Relaxed structures: amorphous Ti78Nb13Ta9 oxide

A learned potential made each cell by melting and quenching, and DFT then relaxed it at 0 K.

A cell of the glass, with its volume free (Nb3O67Ta3Ti26), relaxed in r2SCAN+rVV10:
99
Lattice="10.4523 0 0 0 10.4523 0 0 0 10.4523" pbc="T T T"
O 9.711 4.427 0.007
Ti 4.069 2.002 0.3
O 3.155 8.767 0.312
Ti 0.646 5.681 0.407
Ti 1.768 10.078 0.525
O 7.039 5.245 0.823
Ti 0.146 2.779 0.932
O 4.645 3.837 0.877
O 5.521 8.583 1.025
Nb 7.669 1.347 1.11
Ta 6.83 7.193 1.093
O 1.294 4.12 1.544
O 1.385 1.329 1.626
O -0.001 6.785 1.667
O 9.406 1.356 1.769
O 3.986 1.2 2.002
O 7.239 3.025 2.017
Ti 3.854 8.568 2.111
Ta 5.77 4.402 2.333
O 6.799 0.282 2.351
O 2.216 9.625 2.361
O 5.645 6.419 2.623
O 9.69 3.792 2.686
O 2.987 7.14 2.734
O 7.891 7.353 2.729
O 9.711 9.186 2.829
Ti 2.38 0.909 3.136
O 5.314 2.796 3.443
Ta 9.816 7.363 3.392
Ti 5.406 0.715 3.484
O 4.07 4.8 3.472
O 4.632 9.517 3.467
O 2.14 2.788 3.59
Ti 0.838 4.163 3.57
Ti 9.703 0.321 3.687
O 7.115 4.851 3.759
O 0.945 5.945 3.813
Ti 8.389 3.508 3.966
O 8.47 1.688 4.143
O 0.925 0.532 4.345
Ti 3.066 6.229 4.283
Ti 6.588 6.676 4.435
Ti 3.792 3.228 4.511
O 3.763 1.267 4.682
O 8.776 6.473 4.855
O 10.064 3.749 5.045
O 4.57 7.078 4.982
O 0.15 8.126 5.022
O 6.311 0.868 5.069
O 2.459 4.487 5.285
O 6.917 8.236 5.319
O 9.26 10.297 5.429
O 7.685 3.276 5.801
O 2.438 9.433 5.85
O 2.341 6.828 6.024
Ti 7.96 1.216 6.067
O 4.799 3.294 6.089
O 6.394 5.63 6.067
Ti 0.688 9.882 6.188
Ti 4.772 1.127 6.423
Ti 9.667 7.177 6.407
O 4.967 9.724 6.519
Nb 3.686 8.212 6.577
Ti 9.748 3.66 6.913
Ti 1.982 5.169 6.921
O 0.093 5.679 6.912
Nb 6.336 4.072 7.015
Ti 6.724 8.552 7.102
O 9.267 1.968 7.171
O 1.022 0.678 7.424
O 7.646 10.214 7.363
O 3.466 1.465 7.509
O 6.344 1.844 7.471
O 1.13 3.486 7.511
O 0.021 8.646 7.473
O 8.262 7.572 7.63
O 5.301 7.491 7.667
O 8.328 4.454 7.939
O 3.468 5.224 7.908
O 3.069 8.289 8.329
Ti 1.883 1.905 8.468
Ti 6.791 0.541 8.907
O 6.011 4.382 8.859
O 5.796 9.494 8.979
Ti 9.665 8.264 9.242
O 0.074 6.774 9.42
O 3.201 3.155 9.494
Ti 4.551 8.177 9.512
Ti 3.907 4.926 9.698
O 0.53 2.169 9.788
Ti 7.878 4.294 9.757
O 2.771 0.77 9.92
O 7.887 2.564 9.906
O 8.029 0.078 10.135
O 5.055 6.539 10.167
O 0.286 9.42 10.222
O 5.685 1.396 10.31
O 2.438 5.72 10.326
O 8.112 7.743 10.32

A cell of the glass, with its volume free (Nb5O70Ta3Ti25), relaxed in r2SCAN+rVV10:
103
Lattice="10.8096 0 0 0 10.8096 0 0 0 10.8096" pbc="T T T"
Ti 3.394 4.39 0.038
O 6.818 4.767 0.327
O 9.171 9.445 0.335
Ti 7.414 10.191 0.294
O 3.07 0.264 0.437
Ti 7.335 2.886 0.448
O 1.918 5.475 0.405
Ti 5.083 8.675 0.375
Ti 10.37 2.742 0.576
O 6.748 8.837 1.192
Nb 10.796 8.774 1.341
O 7.711 0.851 1.403
O 4.393 4.285 1.468
O 10.641 1.187 1.566
O 8.89 3.146 1.685
O 0.935 3.389 1.88
O 0.415 7.049 1.864
O 1.514 9.546 2.024
O 4.221 9.081 2.077
Nb 6.108 5.171 2.201
Ta 3.138 10.647 2.213
Ti 1.004 5.345 2.272
O 5.209 6.767 2.268
O 6.63 3.021 2.373
O 4.516 1.183 2.528
O 9.634 9.078 2.813
Ti 8.202 1.8 2.981
Ti 0.618 1.908 3.063
O 7.7 5.666 3.133
O 10.361 5.093 3.344
O 2.411 5.586 3.371
O 2.054 0.849 3.468
Ti 4.576 7.977 3.714
Nb 5.305 2.369 3.795
O 5.41 4.46 3.897
O 9.808 1.648 4.027
O 6.913 1.256 4.101
O 3.521 3.072 4.283
Ti 8.96 5.366 4.43
O 3.142 8.902 4.498
Ti 3.597 4.973 4.612
O 5.883 8.65 4.61
Ti 9.644 8.809 4.615
O 1.084 2.668 4.819
O 8.484 3.519 4.886
O 4.452 0.935 5.13
O 4.532 6.637 5.068
O 0.44 9.33 5.09
O 9.32 7.083 5.222
Ti 2.652 1.669 5.442
O 8.604 9.965 5.537
Ti 10.279 2.904 5.71
O 5.846 2.83 5.868
O 10.647 4.652 5.892
O 1.351 7.138 6.088
Ta 2.029 8.996 6.105
O 2.239 0.076 6.168
O 2.778 4.901 6.182
O 7.752 5.44 6.259
Ti 5.418 7.907 6.377
Ti 5.548 0.937 6.675
Ta 7.34 3.645 6.686
Ti 1.237 5.58 6.887
O 7.244 7.998 6.855
O 5.826 9.893 6.918
O 7.38 1.023 7.05
O 3.005 2.523 7
O 0.392 2.078 7.234
O 3.727 8.304 7.194
Ti 8.726 6.805 7.327
Nb 7.809 9.917 7.254
O 9.005 3.018 7.355
O 5.359 6.528 7.74
O 9.429 8.498 7.713
O 10.357 6.025 8.036
O 1.313 9.194 8.001
O 9.674 0.09 8.277
O 5.027 1.324 8.323
O 6.586 4.053 8.36
Ti 1.949 2.501 8.458
Ti 9.844 1.835 8.581
O 1.354 4.268 8.587
O 2.114 6.56 8.599
O 2.656 0.646 8.835
Ti 3.826 7.117 8.799
O 7.883 6.392 8.889
O 7.795 9.714 9.233
Ti 6.3 5.651 9.299
Ti 9.85 9.306 9.362
Ti 2.098 9.885 9.456
O 4.284 5.309 9.6
Nb 0.483 5.845 9.744
O 0.407 2.08 9.791
Ti 4.409 1.2 9.994
O 3.187 2.741 10.026
O 3.382 8.576 10.014
O 8.709 2.372 10.079
O 5.538 7.307 10.115
O 10.649 7.602 10.204
O 0.551 9.975 10.43
O 5.513 10.335 10.454
O 5.776 2.175 10.71
O 10.336 4.638 10.737

A cell of the glass, with its volume free (Nb4O65Ta2Ti25), relaxed in r2SCAN+rVV10:
96
Lattice="10.263 0 0 0 10.263 0 0 0 10.263" pbc="T T T"
Ti 9.302 4.582 0.355
O 3.07 8.236 0.375
O 5.616 3.725 0.574
O 0.362 3.036 0.856
O 6.383 7.423 0.931
Ti 2.106 2.633 0.958
O 8.261 3.019 1.048
O 9.409 0.501 1.092
O 6.3 0.93 1.145
Ti 5.906 5.548 1.12
O 0.893 9.035 1.074
O 1.852 6.394 1.496
Ti 6.07 9.275 1.544
Ti 2.616 9.837 1.47
Ti 6.568 2.652 1.818
O 9.537 5.279 2.003
O 2.761 3.809 2.129
Ti 9.472 2.078 2.209
O 4.324 9.781 2.219
O 2.038 1.241 2.325
O 4.637 5.676 2.439
Ti 9.735 9.241 2.448
O 6.869 4.68 2.483
O 7.906 9.04 2.58
Ti 2.747 5.517 2.73
O 7.835 1.909 3.197
O 0.051 7.68 3.193
O 5.695 8.261 3.241
O 2.185 9.215 3.294
O 5.462 2.721 3.367
O 10.146 0.403 3.537
O 10.217 3.05 3.579
Ti 9.841 6.009 3.604
O 8.137 6.618 3.943
Ti 5.736 4.745 3.988
Ti 3.996 8.755 3.983
O 1.415 5.311 4.114
O 3.267 6.994 4.163
Ta 1.707 0.634 4.311
Ti 7.249 8.087 4.263
O 6.762 0 4.79
O 3.556 0.225 4.782
Nb 6.699 2.019 4.801
O 2.18 2.399 4.883
O 3.985 4.49 4.89
O 5.861 6.337 4.898
O 6.948 3.851 5.115
Ti 0.648 3.622 5.172
O 9.071 8.927 5.333
O 9.604 5.069 5.494
O 4.631 8.663 5.749
Nb 2.745 6.081 5.821
O 5.044 1.874 5.886
O 1.141 10.068 6.003
O 1.361 7.287 6.131
Ti 3.614 3.093 6.183
O 7.072 8.099 6.192
O 7.889 1.609 6.402
O 10.22 2.526 6.384
Ti 7.573 9.968 6.449
O 2.015 4.437 6.48
Ti 4.354 0.022 6.594
Ti 5.96 6.749 6.684
Ta 0.042 8.595 6.715
O 4.078 6.603 7.101
Ti 8.892 5.307 7.174
O 7.118 5.445 7.201
O 2.973 1.449 7.276
O 4.483 3.995 7.475
O 6.029 10.193 7.521
O 9.389 6.987 7.554
O 8.911 9.621 7.736
Ti 9.186 2.152 7.886
O 3.46 9.338 8.009
Ti 2.048 0.404 8.473
O 9.108 3.89 8.466
O 6.083 7.548 8.511
O 0.867 9.054 8.628
O 0.279 1.203 8.768
O 2.349 6.902 8.78
O 7.996 1.266 9.075
O 5.178 2.002 9.101
Nb 4.134 7.654 9.152
Ti 4.48 3.773 9.269
Ti 6.21 0.607 9.394
O 2.818 3.407 9.692
Ti 7.571 7.468 9.731
Ti 9.37 9.965 9.663
O 0.289 5.656 9.843
O 4.624 5.814 9.833
O 9.403 7.969 10.104
O 5.12 9.375 10.056
O 7.531 9.358 10.066
O 2.554 0.785 10.196
O 7.735 5.631 10.176
Nb 1.152 7.321 10.174

A cell of the glass, with its volume free (Nb4O70Ta4Ti25), relaxed in r2SCAN+rVV10:
103
Lattice="10.5499 0 0 0 10.5499 0 0 0 10.5499" pbc="T T T"
Ti 1.672 0.28 0.01
Ti 10.531 3.228 0.349
Ti 7.916 1.678 0.569
Ta 1.532 5.763 0.643
O 1.038 1.849 0.653
O 4.186 2.021 0.696
O 3.493 5.248 0.692
Ti 7.36 6.775 0.703
O 5.721 6.014 0.843
O 6.694 8.494 0.942
O 2.888 9.768 0.91
Ta 4.892 9.213 1.121
O 0.347 9.996 1.149
O 1.346 7.515 1.208
Ti 9.179 9.314 1.324
O 0.382 4.532 1.553
O 9.197 2.632 1.735
O 8.65 7.455 2.037
O 8.146 0.133 2.127
O 6.776 2.379 2.087
O 7.953 5.081 2.068
O 5.446 0.13 2.211
O 4.188 7.784 2.185
Ti 1.579 9.004 2.301
Ti 4.685 2.226 2.451
Nb 4.368 5.811 2.487
O 4.934 4.02 2.704
O 2.35 5.676 2.669
Ti 8.098 3.396 2.94
O 10.308 9.007 3.133
O 2.979 2.23 3.221
O 2.669 10.088 3.406
O 6.219 6.477 3.486
Nb 6.914 0.391 3.649
Nb 8.001 6.414 3.628
O 1.774 7.935 3.898
O 6.907 9.162 4.073
O 5.357 1.514 4.181
O 8.21 1.886 4.217
O 3.973 5.937 4.419
O 8.512 4.723 4.542
Ti 1.953 6.011 4.498
O 0.514 1.614 4.726
Ti 10.507 8.371 4.836
Nb 2.258 2.414 4.899
O 1.718 4.162 4.888
O 8.713 7.685 4.901
O 0.237 6.439 5.026
Ti 2.86 9.233 4.965
O 4.611 8.733 5.313
O 9.111 10.059 5.277
Ti 9.529 1.284 5.59
O 6.675 0.286 5.785
O 3.068 0.518 5.818
Ti 4.747 6.963 5.838
O 3.983 2.909 5.852
O 1.165 9.433 5.934
O 2.706 7.204 5.959
Ta 7.517 9.065 6.104
Ti 5.081 1.295 6.152
O 6.677 7.294 6.157
O 5.675 5.239 6.337
Ti 9.315 4.675 6.47
O 9.001 2.76 6.603
O 1.76 2.229 7.088
O 6.039 2.587 7.204
O 8.82 6.319 7.216
O 10.397 0.618 7.267
Ti 4.664 4.015 7.262
O 0.314 4.531 7.311
O 3.016 5.026 7.286
Ta 1.734 0.267 7.462
O 8.929 8.805 7.503
O 4.743 0.481 7.747
O 7.8 4.37 7.74
Ti 6.918 6.001 7.685
O 4.545 7.239 7.759
Ti 2.378 7.312 7.793
O 6.452 9.116 7.772
O 0.636 7.441 7.926
O 2.895 9.146 7.889
O 8.077 0.761 7.961
Ti 1.871 3.823 8.058
Ti 7.717 2.498 8.217
Ti 4.83 9.199 8.453
O 3.784 3.097 8.706
Ti 9.358 10.151 8.669
O 5.511 5.078 8.805
Ti 9.611 7.097 8.877
O 2.685 0.9 9.124
O 0.714 10.066 9.116
O 7.598 6.629 9.433
Ti 4.623 1.649 9.537
O 2.539 6.42 9.457
O 6.549 2.077 9.814
O 8.974 2.748 9.8
O 1.331 4.021 9.797
Ti 4.434 6.165 9.822
O 4.628 7.991 10.036
O 5.051 10.33 10.034
O 10.373 6.047 10.066
O 9.323 8.519 10.079
O 8.701 0.193 10.413

A cell of the glass, with its volume free (Nb4O65Ta2Ti25), relaxed in r2SCAN+rVV10:
96
Lattice="10.4007 0 0 0 10.4007 0 0 0 10.4007" pbc="T T T"
O 2.703 2.59 0.243
Ti 8.91 5.029 0.2
O 4.116 7.34 0.331
O 8.427 1.205 0.496
O 10.202 9.395 0.827
O 7.29 5.757 0.997
O 3.702 0.547 1.069
Ti 6.944 7.72 1.246
Ti 3.903 9.063 1.212
O 5.709 9.133 1.243
O 5.949 1.858 1.277
O 1.574 7.253 1.373
O 0.191 1.791 1.546
Ti 3.994 2.408 1.64
O 4.693 4.19 1.633
O 9.762 4.494 1.628
Nb 9.568 0.252 2.05
O 8.422 8.075 2.223
Ti 0.803 3.425 2.4
Ti 6.066 5.01 2.36
O 1.764 5.014 2.6
O 7.313 3.647 2.73
O 5.822 6.931 2.708
O 2.606 2.614 2.825
O 7.891 0.56 2.922
O 3.369 8.432 2.879
Ti 2.202 6.613 3.114
Ti 6.744 1.924 3.173
O 4.889 1.838 3.474
O 0.028 10.015 3.524
Ti 9.255 7.304 3.715
O 0.129 3.144 3.978
O 8.611 5.647 3.955
O 0.809 7.57 3.959
Ti 4.866 7.926 4.04
O 5.899 9.404 4.236
O 2.299 0.437 4.258
O 5.767 4.772 4.272
O 3.659 6.292 4.304
Ti 3.337 1.81 4.515
Ti 1.397 9.323 4.7
Ti 7.631 4.351 4.839
O 7.347 2.454 4.874
O 8.438 8.138 4.962
O 2.497 3.152 5.436
O 1.103 5.439 5.351
O 5.62 7.254 5.63
O 3.158 8.817 5.628
Ti 7.093 9.246 5.652
Nb 0.699 3.553 5.807
Ti 4.86 5.599 5.758
O 8.191 0.245 5.873
O 9.09 3.766 6.065
O 4.115 1.155 6.177
O 0.474 9.486 6.171
O 6.91 5.146 6.408
O 0.218 1.763 6.491
Ti 8.497 1.926 6.499
O 4.866 3.958 6.897
O 5.771 9.818 6.899
Ti 1.482 6.141 6.975
O 3.379 6.157 6.993
Ti 3.821 9.765 7.009
O 10.086 6.845 7.074
O 7.06 2.545 7.438
O 7.575 8.314 7.403
Ti 4.459 2.336 7.64
O 1.141 4.466 7.606
Ti 0.335 0.144 7.705
O 2.194 10.25 7.877
O 2.741 2.498 8.16
Ta 6.704 4.336 8.197
O 9.101 1.246 8.279
Nb 8.91 7.369 8.345
O 4.429 8.418 8.36
O 8.198 5.542 8.645
Ti 6.238 9.077 8.612
O 10.093 8.96 8.71
O 4.342 0.676 8.771
O 5.479 5.729 8.773
O 1.839 7.209 8.752
Nb 3.828 6.612 9.058
O 5.467 3.022 9.215
O 6.741 0.199 9.299
Ti 1.885 3.68 9.303
O 0.85 1.132 9.416
Ti 2.776 0.784 9.687
O 2.894 5.054 9.704
O 7.907 3.428 9.803
O 0.074 3.74 9.798
O 7.285 7.956 9.813
Ti 9.688 2.021 9.859
Ti 6.751 1.831 10.099
O 9.804 6.721 10.116
Ta 0.902 8.098 10.295
O 2.413 9.36 10.293
